Relaxed structures: CaSb on amorphous SiO2

The learned potential PET-MAD made the oxide and the electrode by melting and quenching. DFT then relaxed the atoms toward forces of 0.1 eV/Å.

A periodic stack of oxide and electrode (Ca17O68Sb16Si34), relaxed in r2SCAN:
135
Lattice="10.5 0 0 0 10.5 0 0 0 24.8255" pbc="T T T"
O 3.871 1.413 0.11
O 3.623 7.051 0.08
O 4.864 9.504 0.119
Si 2.017 6.778 0.229
O 1.57 5.208 0.275
O 8.116 2.771 0.406
O 6.279 7.282 0.382
O 8.687 8.48 0.482
Si 4.82 7.976 0.669
Si 2.643 2.027 0.927
O 6.334 0.908 1.136
Si 7.655 7.49 1.225
O 1.499 7.692 1.476
Si 7.661 1.722 1.584
O 8.484 6.109 1.596
O 1.899 0.901 1.801
O 8.845 0.68 2.003
O 3.246 3.12 1.969
O 4.594 8.018 2.272
O 7.179 7.985 2.695
O 7.193 2.514 2.935
O 10.275 9.015 2.939
Si 1.274 8.31 2.979
Si 8.656 5.783 3.163
Si 9.498 10.425 3.312
Si 1.761 0.632 3.383
Si 5.714 8.189 3.43
O 2.197 9.569 3.53
Si 3.34 3.185 3.571
O 9.673 4.574 3.709
O 0.234 0.855 3.87
O 7.223 5.481 3.887
O 1.725 7.072 3.939
O 5.807 9.7 3.939
O 4.868 3.222 4.081
O 2.568 4.498 4.058
O 2.725 1.736 4.179
O 9.424 6.855 4.186
Si 6.353 2.602 4.306
O 8.347 10.326 4.44
O 5.353 7.25 4.655
Si 2.237 5.858 4.895
O 6.113 1.246 5.146
Si 9.934 5.542 5.058
Si 6.837 10.252 5.086
O 7.13 3.441 5.434
Si 7.262 5.038 5.458
O 0.869 5.485 5.753
O 3.422 6.196 5.894
O 8.743 5.29 6.15
Si 4.917 6.91 6.246
O 6.107 5.61 6.415
Ca 3.995 1.258 6.48
O 6.711 9.609 6.499
Sb 2.577 9.591 8.216
Ca 5.807 8.93 8.358
Sb 3.592 3.465 8.574
Ca 6.37 4.652 8.604
Ca 0.509 3.703 8.949
Ca 3.106 6.661 9.298
Sb 8.31 2.604 10.101
Ca 0.17 0.158 10.189
Sb 7.625 10.223 10.575
Sb 5.927 6.761 10.761
Ca 5.266 1.753 10.962
Sb 3.061 9.931 11.072
Sb 2.16 2.483 11.339
Sb 1.027 5.526 11.348
Ca 8.382 5.435 12.057
Ca 3.926 4.905 12.845
Ca 5.731 9.02 12.892
Ca 8.462 1.559 13.143
Ca 1.445 7.945 13.202
Sb 0.884 0.51 13.394
Sb 5.597 1.471 14.358
Sb 6.815 4.111 14.45
Sb 8.583 7.691 14.726
Sb 2.348 5.999 15.546
Sb 3.829 8.542 15.537
Ca 2.841 1.115 15.657
Ca 9.773 4.674 15.801
Sb 10.211 1.345 15.999
Ca 7.446 10.141 16.348
Ca 5.33 5.98 16.504
Ca 0.584 8.548 16.683
Sb 8.096 6.837 17.525
O 7.663 10.172 18.749
O 3.198 1.424 18.837
O 4.501 3.932 18.788
O 10.246 8.72 18.814
O 2.906 9.14 18.843
O 4.635 6.662 18.879
O 5.712 1.597 19.275
Si 4.236 8.246 19.318
O 5.358 9.433 19.282
Si 8.437 8.738 19.383
Si 4.33 2.439 19.491
Si 2.725 0.081 19.658
Si 6.385 0.16 19.659
Si 4.667 5.254 19.784
O 1.155 0.19 20.025
Si 0.212 9.374 20.229
O 7.247 8.023 20.426
O 6.003 4.872 20.679
O 9.194 9.557 20.72
O 3.397 5.251 20.797
O 3.881 7.934 20.879
O 3.653 0.012 21.009
O 3.819 2.737 21.02
O 6.928 0.412 21.159
O 0.997 8.391 21.268
Si 3.436 4.062 21.917
Si 3.997 9.181 21.91
Si 6.776 7.967 21.979
Si 6.102 5.028 22.341
O 5.562 9.053 22.371
O 6.053 6.617 22.464
Si 7.276 0.908 22.649
O 8.211 2.233 22.611
O 2.03 4.048 22.708
O 8.145 8.033 22.846
Si 1.269 8.563 22.85
O 4.72 4.346 22.898
O 2.785 9.186 23.008
O 7.386 4.514 23.206
O 5.852 1.108 23.408
O 10.495 9.348 23.507
O 1.316 7.174 23.649
O 8.114 10.447 23.642
Si 8.456 3.383 23.735
O 9.999 3.958 23.749
Si 8.916 9.07 23.805
Si 1.11 4.018 24.066
Si 5.244 0.579 24.815
O 1.516 2.64 24.797

A periodic stack of oxide and electrode (Ca17O68Sb16Si34), relaxed in r2SCAN:
135
Lattice="10.5 0 0 0 10.5 0 0 0 25.4585" pbc="T T T"
O 3.387 0.406 0.201
O 2.362 3.953 0.679
O 9.757 7.886 0.98
O 5.002 8.966 1.096
Si 0.236 6.604 1.162
Si 6.356 8.146 1.347
O 9.885 5.234 1.399
O 7.557 9.203 1.538
Si 3.919 10.087 1.465
O 9.831 10.411 1.895
O 1.378 1.711 1.989
Si 9.084 8.975 2.005
O 2.643 9.243 1.993
Si 2.076 3.197 2.107
O 9.522 2.631 2.347
O 4.622 0.696 2.417
O 1.151 7.046 2.432
Si 10.411 1.262 2.576
Si 9.959 4.179 2.636
O 6.164 7.173 2.651
O 3.45 2.991 2.924
O 1.05 4.089 3.005
Si 2.329 7.993 2.975
O 3.597 6.995 3.16
O 9.001 8.351 3.5
Si 4.124 1.676 3.591
O 9.061 4.895 3.751
Si 5.016 7.464 3.781
O 0.031 0.836 4.157
O 4.959 9.042 4.183
O 1.967 8.747 4.367
O 3.079 0.815 4.465
O 5.342 2.269 4.506
O 8.075 2.312 4.602
Si 8.519 8.307 5.063
Si 6.639 2.89 5.165
O 6.835 4.547 5.19
Si 8.425 5.128 5.205
Si 2.659 9.947 5.221
O 5.24 6.991 5.35
O 7.085 8.92 5.418
O 8.534 6.711 5.544
Si 10.411 0.188 5.642
O 9.621 9.288 5.78
Si 5.424 8.705 5.859
Si 8.72 2.513 6.131
O 9.224 4.065 6.196
O 1.42 10.431 6.226
O 3.785 9.438 6.256
O 9.717 1.352 6.574
O 7.132 2.426 6.721
Ca 5.457 5.816 7.458
Sb 3.395 3.111 8.143
Ca 2.845 10.346 8.261
Sb 5.851 8.943 8.426
Ca 6.25 1.971 8.8
Sb 7.735 4.831 9.536
Sb 3.519 7.598 9.635
Ca 0.292 5.824 10.315
Sb 3.441 1.755 10.667
Sb 9.099 10.151 10.75
Ca 4.477 4.779 10.816
Ca 7.021 7.537 11.044
Sb 6.363 0.433 11.471
Ca 8.645 2.781 11.69
Ca 1.183 0.398 12.395
Sb 1.628 3.664 12.405
Sb 10.131 8.035 12.653
Ca 3.23 7.762 13.049
Sb 5.587 5.84 13.532
Ca 4.923 2.506 13.731
Ca 7.911 9.964 13.937
Sb 1.063 5.802 14.564
Sb 8.482 2.583 14.749
Ca 8.421 5.869 14.735
Sb 2.896 10.41 14.914
Ca 1.131 2.668 15.53
Ca 0.54 8.468 15.993
Sb 6.297 2.858 16.611
Ca 5.286 5.899 16.701
Sb 7.757 8.518 16.777
Ca 5.178 10.46 16.979
Ca 8.701 0.992 17.415
O 0.357 1.627 17.361
Sb 1.702 5.489 17.375
Si 0.84 1.77 18.859
O 8.75 4.675 18.853
O 2.466 1.888 18.981
Si 10.426 4.616 19.049
O 6.042 5.699 19.154
O 4.898 0.787 19.273
O 0.217 0.425 19.595
O 0.195 3.077 19.572
Si 3.854 2.061 19.731
O 4.521 3.516 19.684
Si 7.611 5.379 19.763
O 10.498 8.181 19.788
Si 5.358 4.728 20.365
O 0.187 5.555 20.399
O 8.321 6.683 20.412
Si 0.106 9.631 20.538
Si 9.921 6.934 20.692
Si 4.813 0.202 20.837
O 6.879 4.385 20.895
O 4.042 9.287 20.896
O 3.811 1.454 21.257
O 9.22 9.682 21.424
O 4.39 5.394 21.469
O 1.441 9.559 21.457
O 6.162 0.234 21.71
Si 2.845 8.991 21.987
O 2.835 7.402 22.272
O 10.081 7.415 22.259
O 10.256 1.63 22.669
Si 9.115 8.651 22.711
Si 3.889 6.262 22.762
O 7.718 7.91 23.03
Si 6.258 0.437 23.342
O 5.203 7.028 23.316
O 3.234 9.83 23.306
O 7.713 1.075 23.696
Si 9.325 0.817 23.801
O 4.96 1.31 23.791
O 2.243 1.744 23.791
Si 0.72 2.281 23.865
O 3.152 5.312 23.87
O 9.526 9.688 23.905
O 0.866 3.892 24.008
Si 6.391 7.915 23.95
O 6.043 9.498 24.043
Si 3.453 0.724 24.103
Si 1.905 4.855 24.836
O 10.193 1.584 24.994
O 1.184 6.233 25.341
O 6.645 7.321 25.437

A periodic stack of oxide and electrode (Ca17O68Sb16Si34), relaxed in r2SCAN:
135
Lattice="10.5 0 0 0 10.5 0 0 0 25.7336" pbc="T T T"
Si 2.382 5.383 0.11
Si 1.006 9.575 0.326
O 0.097 2.114 0.397
Si 10.276 6.708 0.627
O 0.876 5.515 0.728
O 0.49 8.138 0.807
O 3.323 4.574 1.18
Si 3.448 2.942 1.298
O 5.789 8.477 1.278
O 1.131 0.038 1.617
O 9.099 6.662 1.731
Si 0.754 1.605 1.803
O 4.751 2.346 2.044
O 2.113 2.433 2.074
O 6.507 0.321 2.443
Si 6.28 9.203 2.637
O 10.184 1.747 3.015
Si 5.74 1.617 3.093
O 7.707 8.506 3.122
Si 8.828 7.296 3.186
O 6.699 2.768 3.72
O 4.985 9.068 3.659
O 10.338 7.506 3.839
O 8.196 6.123 4.097
O 9.906 3.974 4.34
O 2.576 0.168 4.422
O 4.963 0.981 4.386
Si 9.932 2.346 4.497
O 3.999 4.118 4.573
Si 4.12 10.093 4.596
O 2.008 5.904 4.955
Si 9.006 5.12 5.056
Si 0.763 6.957 5.09
O 8.524 1.934 5.251
Si 7.187 2.919 5.278
O 0.687 1.876 5.402
Si 3.548 5.494 5.442
O 4.549 6.679 5.568
Si 2.028 1.051 5.709
O 1.355 8.306 5.723
O 7.818 4.331 5.815
Si 4.261 3.224 5.931
O 10.101 6.03 5.932
O 3.934 9.368 6.068
O 3.228 2.02 6.195
O 5.823 2.776 6.18
Si 2.407 8.967 6.817
O 3.726 4.497 6.874
O 1.773 0.025 6.966
Ca 5.421 7.792 7.233
Ca 10.406 5.779 8.316
Sb 8.37 8.555 8.578
Sb 2.575 7.661 8.872
Ca 3.847 4.779 9.221
Sb 7.291 5.904 9.171
Ca 1.505 0.587 9.56
Sb 1.19 3.693 10.216
Sb 8.762 0.058 10.681
Ca 0.155 8.043 10.945
Sb 4.282 0.322 10.986
Sb 5.887 5.229 11.569
Ca 9.14 4.421 11.721
Ca 6.447 8.523 11.692
Ca 6.41 1.984 12.452
Sb 2.359 9.518 12.655
Ca 2.227 2.176 12.96
Ca 2.603 6.437 13.573
Sb 9.929 6.762 13.599
Ca 9.669 10.004 13.699
Sb 9.018 2.519 14.197
Sb 4.504 3.863 14.317
Ca 7.143 5.733 14.519
Sb 6.818 9.245 15.041
Ca 3.696 9.576 15.625
Ca 0.29 4.432 15.984
Ca 6.602 2.151 16.251
Sb 3.232 2.319 16.401
Sb 2.017 7.089 16.608
Ca 9.526 7.749 16.796
Ca 4.374 5.304 17.205
Sb 7.737 5.138 17.512
Sb 6.49 7.72 17.564
O 7.419 1.465 18.475
O 9.844 2.577 18.88
O 9.885 10.38 18.977
Si 8.975 1.233 19.144
O 10.334 7.706 19.321
O 0.522 4.939 19.586
O 5.742 0.07 19.958
Si 6.735 1.347 20.039
Si 10.211 3.605 20.088
Si 10.155 9.162 20.075
Si 0.492 6.455 20.201
O 8.274 1.218 20.623
O 1.963 6.948 20.7
O 3.702 8.987 20.894
O 8.788 9.103 20.902
O 8.93 4.112 20.974
O 1.005 9.342 20.995
O 5.994 2.392 21.057
O 0.578 2.685 21.132
Si 5.05 9.804 21.23
Si 2.286 8.376 21.416
O 10.046 6.383 21.539
O 6.246 8.852 21.8
Si 9.327 5.093 22.217
Si 7.813 9.144 22.166
O 4.659 0.495 22.282
Si 5.301 1.987 22.494
Si 0.464 2.785 22.751
O 7.881 0.06 22.924
O 4.246 3.108 22.967
O 2.433 8.145 23.024
O 10.458 4.297 23.085
O 8.067 5.514 23.146
O 8.387 8.081 23.194
O 1.862 2.325 23.392
O 9.923 1.801 23.479
O 6.284 1.862 23.777
Si 3.079 3.097 24.089
Si 8.181 6.813 24.126
Si 7.206 0.636 24.269
O 2.535 4.573 24.447
Si 3.064 8.168 24.521
O 4.66 8.273 24.493
O 9.546 6.591 24.942
Si 9.841 1.238 24.984
O 6.495 9.906 25.009
O 10.443 10.232 25.031
O 6.923 7.155 25.079
O 8.271 1.21 25.332
O 2.433 9.425 25.321
O 2.798 6.874 25.444
Si 5.976 8.441 25.402
O 3.501 2.386 25.491

A periodic stack of oxide and electrode (Ca17O68Sb16Si34), relaxed in r2SCAN:
135
Lattice="10.5 0 0 0 10.5 0 0 0 25.4188" pbc="T T T"
Si 1.427 2.807 0.091
O 3.532 9.234 0.123
Si 7.434 4.548 0.278
O 6.094 5.451 0.299
O 0.072 3.376 0.78
Si 4.609 5.875 0.773
O 8.732 5.321 0.855
O 8.043 9.326 0.897
O 2.609 2.646 1.155
O 7.244 3.254 1.242
O 0.746 5.847 1.418
Si 10.08 4.729 1.519
O 4.593 7.294 1.563
Si 3.56 8.546 1.613
O 4.044 4.753 1.781
O 2.083 8.027 2.009
O 5.008 2.305 2.127
Si 3.684 3.236 2.188
Si 8.943 9.234 2.229
O 9.829 0.09 2.341
O 9.948 7.976 2.261
Si 0.822 7.128 2.414
Si 6.484 2.773 2.577
O 4.018 9.625 2.718
O 9.835 4.48 3.111
O 7.341 1.572 3.29
O 0.837 1.965 3.409
O 7.946 9.235 3.51
Si 0.056 0.591 3.676
O 3.102 3.228 3.693
O 6.308 3.944 3.708
O 7.421 6.655 3.846
O 0.907 6.46 3.906
Si 4.401 9.691 4.295
O 0.993 9.959 4.301
Si 0.087 5.133 4.407
Si 7.112 8.181 4.39
Si 1.818 2.683 4.502
O 5.586 8.609 4.541
O 4.918 0.678 4.671
Si 7.991 1.516 4.772
O 9.448 0.858 4.873
O 1.037 4.001 5.079
O 8.077 3.028 5.342
Si 6.634 3.802 5.302
O 3.189 9.382 5.303
Si 7.97 6.253 5.361
O 9.451 5.644 5.452
O 2.183 1.53 5.602
Si 1.805 10.188 5.747
O 7.138 0.715 5.934
O 7.779 7.81 5.879
O 5.538 2.84 5.996
O 6.871 5.235 6.01
Si 5.527 1.198 6.093
O 4.833 0.629 7.388
Ca 9.154 0.558 7.615
Ca 2.684 1.341 7.948
Sb 0.075 3.392 8.671
Ca 5.743 0.129 9.432
Sb 7.345 3.029 9.374
Sb 4.282 3.297 9.6
Ca 5.97 6.205 9.622
Sb 3.686 8.221 9.936
Sb 8.582 9.043 9.949
Ca 2.162 5.511 10.253
Sb 1.545 2.25 10.906
Ca 9.099 5 10.994
Ca 1.137 9.398 11.306
Ca 8.784 1.326 11.558
Sb 6.754 6.031 12.674
Ca 4.81 3.151 12.857
Ca 4.884 8.729 12.861
Sb 0.384 6.383 13.006
Sb 3.285 6.039 13.236
Ca 8.555 8.537 13.156
Sb 2.868 0.514 13.603
Sb 6.677 0.674 13.897
Sb 7.991 3.624 13.909
Ca 1.01 3.315 14.022
Sb 10.344 0.382 14.142
Ca 1.758 8.432 15.017
Ca 6.149 5.833 15.699
Sb 3.449 4.059 16
Sb 6.487 9.121 16.148
Ca 4.487 1.072 16.197
Sb 3.823 8.695 17.35
O 6.13 5.544 17.852
Ca 3.838 5.879 18.391
Si 3.801 2.889 18.555
O 2.366 3.585 19.21
O 7.626 3.639 19.172
Si 6.384 4.689 19.16
O 4.92 3.918 19.386
Ca 2.439 10.291 19.512
O 10.231 3.733 19.837
O 0.964 1.402 20.021
Si 1.166 3.022 20.146
O 0.28 9.56 20.114
O 8.934 1.487 20.175
Si 8.759 3.089 20.191
O 8.686 7.517 20.322
O 6.566 5.791 20.376
Si 10.089 0.544 20.881
Si 9.736 8.576 20.979
Si 7.467 6.843 21.199
O 9.007 9.882 21.58
O 1.583 3.302 21.678
O 8.298 3.536 21.679
O 6.574 8.085 21.769
O 0.097 7.724 22.068
O 0.142 1.101 22.355
O 8.109 6.058 22.461
O 2.239 5.576 22.593
Si 1.291 4.292 22.893
Si 8.614 4.574 22.868
O 4.786 9.851 22.998
O 10.219 4.616 23.085
Si 6.175 8.925 23.081
O 3.118 7.916 23.205
Si 0.239 8.099 23.644
Si 0.296 0.512 23.849
Si 2.543 6.547 23.84
O 0.972 9.543 23.75
O 7.278 9.832 23.773
Si 4.114 8.813 24.097
O 7.804 4.102 24.185
O 5.522 7.958 24.246
O 1.864 3.798 24.316
O 9.287 8.228 24.333
O 1.094 6.983 24.432
O 9.405 0.38 24.658
O 1.238 1.391 24.792
Si 8.486 9.569 24.78
O 3.57 5.995 24.945

A periodic stack of oxide and electrode (Ca17O68Sb16Si34), relaxed in r2SCAN:
135
Lattice="10.5 0 0 0 10.5 0 0 0 25.7594" pbc="T T T"
O 6.133 4.159 0.044
Si 1.233 5.869 0.205
O 7.821 9.826 0.31
O 1.647 1.59 0.401
Si 0.768 2.972 0.501
O 5.032 8.164 0.491
O 1.192 9.49 0.726
O 1.48 4.383 0.813
Si 6.003 5.045 1.382
O 4.542 5.743 1.397
O 0.778 6.922 1.359
O 7.266 6.137 1.518
O 10.117 2.82 1.65
Si 4.421 7.341 1.736
Si 1.423 8.332 1.84
Si 7.916 10.13 1.889
O 2.972 7.956 2.075
O 6.822 0.806 2.222
O 9.447 0.064 2.252
O 6.468 4.353 2.822
O 7.534 8.9 2.892
Si 7.681 5.485 2.983
Si 9.892 3.425 3.136
O 9.153 4.851 3.07
O 5.303 7.432 3.072
O 0.736 8.905 3.212
Si 5.85 0.72 3.506
O 4.878 9.924 3.467
Si 10.494 10.332 3.479
O 1.19 0.959 3.702
Si 6.626 7.939 3.841
O 4.832 1.941 3.853
O 0.852 3.558 3.861
O 8.995 2.422 4.062
O 7.528 6.608 4.141
Si 1.353 2.27 4.713
O 6.8 0.632 4.841
Si 4.328 9.143 4.88
O 9.607 10.463 4.852
O 6.015 8.529 5.25
Si 9.334 1.502 5.373
Si 4.222 1.745 5.356
O 2.807 2.519 5.359
O 3.942 0.164 5.753
O 0.285 2.011 5.92
Si 6.704 1.119 6.392
O 5.402 2.183 6.431
O 8.252 1.701 6.574
Ca 2.168 9.209 6.947
O 6.474 0.064 7.545
Ca 6.802 8.257 7.559
Sb 9.838 8.987 8.364
Sb 7.367 4.88 8.499
Ca 4.823 0.642 8.973
Ca 8.896 1.76 9.184
Sb 3.98 8.193 9.231
Sb 2.056 2.322 9.26
Ca 4.217 5.121 9.256
Sb 9.541 6.409 9.585
Ca 1.519 9.795 10.635
Sb 6.491 1.232 11.495
Ca 7.039 4.264 11.647
Sb 0.353 2.255 11.652
Ca 3.526 2.446 12.132
Ca 0.834 5.312 12.14
Sb 8.338 7.141 12.089
Ca 5.576 8.653 12.061
Sb 4.135 5.658 12.417
Ca 8.818 0.02 13.176
Sb 0.344 8.169 13.253
Sb 3.074 10.036 13.41
Ca 5.456 0.992 14.727
Sb 5.136 4.224 14.741
Ca 7.946 6.059 15.028
Ca 3.81 7.444 15.097
Sb 0.666 6.356 15.41
Sb 6.86 8.877 15.378
Sb 10.205 1.669 15.601
Sb 2.208 0.296 16.037
Ca 2.196 3.544 16.035
Ca 9.898 9.102 16.503
O 9.439 4.192 18.547
Ca 9.083 1.707 18.602
O 1.711 3.4 18.571
O 1.153 5.949 18.763
Si 0.543 4.461 19.066
O 2.517 0.728 19.637
O 2.382 8.339 19.664
Si 1.765 2.186 19.839
O 0.218 1.943 19.942
Si 1.842 6.822 20.001
Si 8.914 4.634 20.1
O 8.633 6.208 20.15
Si 9.546 9.738 20.103
Si 2.095 9.817 20.41
O 3.037 5.787 20.487
O 7.646 3.782 20.62
O 10.471 4.464 20.637
O 8.503 0.467 20.72
O 0.548 9.878 20.827
O 2.582 3.119 20.945
O 0.615 7.039 21.029
O 8.931 8.55 21.106
O 5.01 3.971 21.243
Si 9.506 7.075 21.24
Si 3.428 4.448 21.377
Si 6.465 3.431 21.757
O 2.988 9.845 21.768
O 6.679 1.826 21.98
Si 8.07 0.962 22.199
O 9.179 6.365 22.643
O 9.242 1.954 22.772
O 3.09 4.989 22.89
O 2.433 7.689 23.136
O 6.729 4.143 23.171
Si 2.829 9.281 23.264
O 7.954 10.345 23.383
Si 3.18 6.365 23.752
O 4.739 6.748 23.957
O 4.245 9.346 24.048
O 1.796 10.221 24.094
Si 9.252 6.506 24.239
O 6.682 8.337 24.221
Si 9.475 2.075 24.364
O 9.153 8.1 24.594
Si 5.169 8.156 24.641
Si 7.97 9.223 24.568
Si 7.305 4.112 24.681
O 0.121 3.135 24.775
O 8.166 5.468 24.833
O 0.157 5.961 24.786
O 10.025 0.657 25.014
O 8.094 2.709 24.959
O 2.63 6.247 25.265
Si 1.06 0.222 25.445

A periodic stack of oxide and electrode (Ca17O68Sb16Si34), relaxed in r2SCAN:
135
Lattice="10.5 0 0 0 10.5 0 0 0 23.6771" pbc="T T T"
O 8.775 3.099 0.428
Si 6.374 5.288 0.353
Si 3.585 6.41 0.592
O 5.207 10.153 0.739
O 2.736 5.028 0.818
O 7.751 10.346 0.832
Si 3.857 0.562 0.934
O 5.107 6.063 0.911
Si 0.072 7.588 1.035
O 0.392 5.997 1.085
O 8.947 7.688 1.099
O 0.702 3.302 1.321
O 2.644 10.073 1.303
O 7.521 5.385 1.5
Si 1.335 4.794 1.593
Si 9.697 2.786 1.717
O 3.161 7.497 1.693
O 3.932 1.695 2.116
Si 8.126 6.74 2.131
O 9.52 1.218 2.189
O 0.842 8.427 2.206
Si 8.066 0.426 2.317
Si 2.437 8.809 2.291
O 7.041 1.636 2.652
O 6.906 7.537 2.815
O 9.21 3.758 2.918
O 1.495 4.881 3.206
O 5.442 3.576 3.312
O 9.256 6.48 3.254
Si 4.205 2.481 3.504
O 7.846 9.831 3.525
O 3.111 9.249 3.701
Si 6.533 2.484 3.926
Si 7.049 8.493 4.112
O 2.86 2.947 4.27
Si 9.188 3.728 4.526
O 5.222 1.604 4.556
Si 1.634 4.006 4.554
O 5.556 8.64 4.721
O 7.819 2.87 4.844
Si 9.369 6.686 4.847
O 0.208 3.191 4.936
Si 3.889 8.644 5.04
O 3.159 7.18 5.168
O 8.078 7.705 5.207
O 0.328 7.14 5.309
O 9.077 5.13 5.361
O 1.79 5.008 5.808
Si 1.823 6.737 6.131
O 3.732 9.494 6.393
Ca 4.683 1.093 6.836
Ca 0.28 4.061 7.576
Sb 6.293 4.169 7.689
Ca 7.176 7.256 7.785
Ca 3.022 8.291 8.453
Sb 7.066 10.493 8.461
Sb 2.613 2.509 8.81
Sb 3.973 5.067 8.897
Sb 9.658 1.338 9.097
Sb 9.64 6.191 9.537
Ca 5.761 2.392 10.348
Sb 5.617 7.927 10.536
Ca 8.608 9.143 10.686
Sb 1.056 7.787 10.919
Sb 9.131 3.14 11.273
Ca 1.802 4.235 11.402
Sb 4.672 5.477 11.828
Ca 7.765 5.876 12.071
Ca 0.712 0.231 12.251
Sb 3.381 1.682 12.637
Ca 5.335 9.946 12.943
Sb 7.931 1.074 13.036
Ca 2.518 7.242 13.728
Ca 5.611 3.362 14.028
Ca 9.928 3.238 14.511
Sb 7.87 5.479 15.23
Sb 0.655 9.413 15.234
Sb 2.352 4.525 15.398
Ca 8.138 9.792 15.626
Ca 2.735 1.159 15.758
Sb 4.935 9.231 16.051
Ca 0.157 6.532 16.528
Ca 5.094 6.16 16.598
O 7.312 0.104 17.672
O 9.263 1.788 18.059
O 1.66 1.941 18.283
Si 6.304 9.081 18.293
O 5.955 7.328 18.414
Si 7.771 1.327 18.628
O 4.293 2.612 18.561
O 6.87 2.694 18.633
O 1.035 6.097 18.825
Si 0.112 2.084 18.884
O 5.458 4.963 19.105
Si 2.895 2.352 19.321
Si 5.558 3.337 19.314
O 10.46 3.636 19.431
O 7.613 8.774 19.494
O 5.53 9.881 19.59
Si 6.096 6.38 19.722
Si 1.126 4.692 19.793
O 2.473 3.815 19.906
O 0.132 0.981 20.042
O 7.7 0.798 20.186
Si 1.358 7.014 20.205
O 2.881 7.484 20.203
O 7.551 5.907 20.288
O 3.119 1.256 20.482
Si 6.928 9.87 20.491
O 0.45 8.27 20.594
O 5.374 3.053 20.915
O 5.283 7.144 20.92
O 1.121 5.659 21.12
Si 3.893 7.814 21.431
Si 0.057 0.799 21.626
O 7.771 3.093 21.684
O 3.756 9.417 21.738
Si 3.024 0.371 21.838
Si 8.214 6.083 21.763
O 8.86 7.532 21.87
Si 10.088 8.532 21.958
O 9.554 10.071 21.986
O 6.728 9.578 22.096
O 1.454 0.21 22.152
O 10.249 2.286 22.197
Si 6.281 2.856 22.24
O 9.319 4.945 22.198
Si 9.095 3.371 22.541
O 6.983 6.083 22.783
O 3.442 7.017 22.773
O 6.258 1.414 22.894
O 3.572 1.195 23.136
O 0.488 8.189 23.262
O 5.92 3.844 23.473
Si 6.508 10.445 23.466

A periodic stack of oxide and electrode (Ca17O68Sb16Si34), relaxed in r2SCAN:
135
Lattice="10.5 0 0 0 10.5 0 0 0 25.8126" pbc="T T T"
O 6.906 7.795 0.032
O 5.512 5.535 0.323
Si 3.436 8.643 0.462
Si 5.276 3.965 0.621
O 6.752 3.308 0.795
O 9.401 4.082 0.785
Si 0.294 4.927 0.868
Si 5.94 6.941 1
O 7.444 10.21 0.998
O 1.62 4.029 1.11
O 4.585 7.795 1.231
O 2.764 9.635 1.547
Si 8.166 3.394 1.599
O 2.531 1.74 1.905
O 4.237 3.804 1.868
O 8.624 1.888 1.954
Si 2.691 3.333 2.107
O 0.129 5.954 2.111
Si 7.956 0.459 2.322
O 6.786 6.633 2.354
Si 2.479 0.297 2.632
O 7.839 4.243 2.942
O 9.021 9.988 3.033
O 1.032 0.07 3.308
O 6.712 0.7 3.329
Si 7.443 5.702 3.512
O 2.324 3.768 3.619
Si 10.41 6.522 3.597
O 0.246 8.092 3.627
O 3.56 0.329 3.831
Si 10.348 9.634 3.864
O 8.849 6.332 4.061
O 4.638 7.677 4.292
O 0.996 5.849 4.614
O 6.284 5.546 4.655
Si 6.656 0.548 4.948
Si 2.158 4.736 4.895
O 3.621 5.392 5.247
Si 4.942 6.304 5.153
O 6.437 9.454 5.3
Si 3.821 0.634 5.404
O 8.055 1.068 5.541
O 5.311 1.307 5.482
O 10.072 9.802 5.461
Si 5.078 8.627 5.564
O 2.659 1.465 6.105
O 1.649 3.879 6.148
O 3.946 9.644 6.093
O 0.014 1.749 6.169
Si 9.393 0.56 6.374
O 5.313 7.26 6.515
Si 1.421 2.362 6.719
Ca 10.429 7.756 7.529
O 1.436 2.449 8.301
Sb 8.75 10.128 8.599
Ca 6.342 7.567 8.862
Sb 8.768 5.695 9.059
Ca 1.085 4.458 9.413
Ca 1.208 0.66 9.642
Sb 2.306 7.693 9.59
Sb 4.251 2.197 10.639
Ca 7.055 0.555 11.098
Ca 9.929 7.935 11.204
Sb 9.649 2.677 11.346
Ca 7.285 4.951 11.74
Ca 3.433 9.693 11.893
Sb 6.323 8.024 11.972
Ca 3.611 6.225 12.216
Sb 0.257 0.315 12.717
Ca 2.217 2.754 12.921
Sb 0.212 5.102 12.95
Sb 5.065 1.456 13.355
Ca 8.534 2.314 14.376
Sb 2.358 8.169 14.511
Sb 5.658 4.156 14.575
Ca 5.609 8.936 15.09
Sb 0.635 3.808 15.512
Ca 2.646 0.738 15.703
Ca 9.147 6.397 15.971
Ca 3.204 5.62 16.079
Sb 0.094 9.384 16.153
Sb 7.649 0.526 16.627
Sb 6.098 6.286 16.821
Ca 6.212 3.188 17.724
Sb 4.995 0.195 17.766
O 9.177 6.948 18.102
Ca 7.502 8.561 18.515
Si 0.645 9.179 18.698
O 0.992 2.488 19.1
O 1.765 10.345 19.217
O 0.266 5.134 19.322
Si 10.1 6.626 19.342
O 0.861 7.684 19.41
O 9.735 9.585 19.581
Si 0.216 3.658 19.94
Si 1.571 1.241 20.014
O 9.186 3.173 20.042
O 6.643 3.038 20.471
O 9.084 6.755 20.657
O 8.262 0.758 20.837
O 2.795 1.99 20.82
Si 8.107 2.343 20.883
Si 9.638 10.397 20.98
O 0.412 0.882 21.132
O 3.721 7.333 21.092
O 6.586 7.715 21.157
O 0.918 3.708 21.425
O 3.326 4.703 21.4
Si 2.471 3.334 21.714
Si 7.839 6.741 21.673
O 7.148 5.306 21.847
Si 5.102 7.791 21.881
Si 6.691 3.788 21.983
Si 3.471 6.112 22.197
O 9.515 9.485 22.289
O 7.984 2.882 22.436
O 4.893 9.239 22.542
O 5.394 3.554 22.864
O 4.906 6.524 22.946
O 8.386 7.283 23.098
O 2.854 2.961 23.244
O 2.313 6.194 23.326
Si 9.458 8.439 23.51
O 4.687 1.114 23.616
Si 4.365 2.671 23.752
O 0.435 7.876 23.779
Si 5.037 10.08 23.912
O 6.572 9.977 24.376
Si 1.434 6.857 24.524
O 8.957 9.126 24.889
O 4.073 9.517 25.074
O 4.506 3.198 25.253
O 0.551 5.742 25.306
Si 7.473 9.273 25.508
O 2.346 7.637 25.617
